Relaxed structures: Ag3Sn with Fe on 2 of 18 Ag sites

The cell and atoms relaxed within their starting symmetry. The learned potential PET-MAD chose the sites of any additives.

The crystal (Ag16Fe2Sn6), relaxed in r2SCAN:
{"group": "P-1", "cell": {"a": 6.903, "b": 7.725, "c": 9.318, "alpha": 78.6, "beta": 86.84, "gamma": 65.29}, "sites": [["Ag", "2i", 0.0247, 0.8676, 0.6388], ["Ag", "2i", 0.1139, 0.1951, 0.0556], ["Ag", "2i", 0.1399, 0.8056, 0.1979], ["Ag", "2i", 0.2165, 0.1462, 0.6032], ["Ag", "2i", 0.3031, 0.4714, 0.0274], ["Ag", "2i", 0.3673, 0.1831, 0.3071], ["Ag", "2i", 0.4509, 0.5253, 0.7268], ["Ag", "2i", 0.4711, 0.1387, 0.8606], ["Fe", "2i", 0.1676, 0.5323, 0.4807], ["Sn", "2i", 0.0411, 0.4793, 0.7627], ["Sn", "2i", 0.282, 0.8587, 0.8916], ["Sn", "2i", 0.394, 0.7803, 0.4472]]}
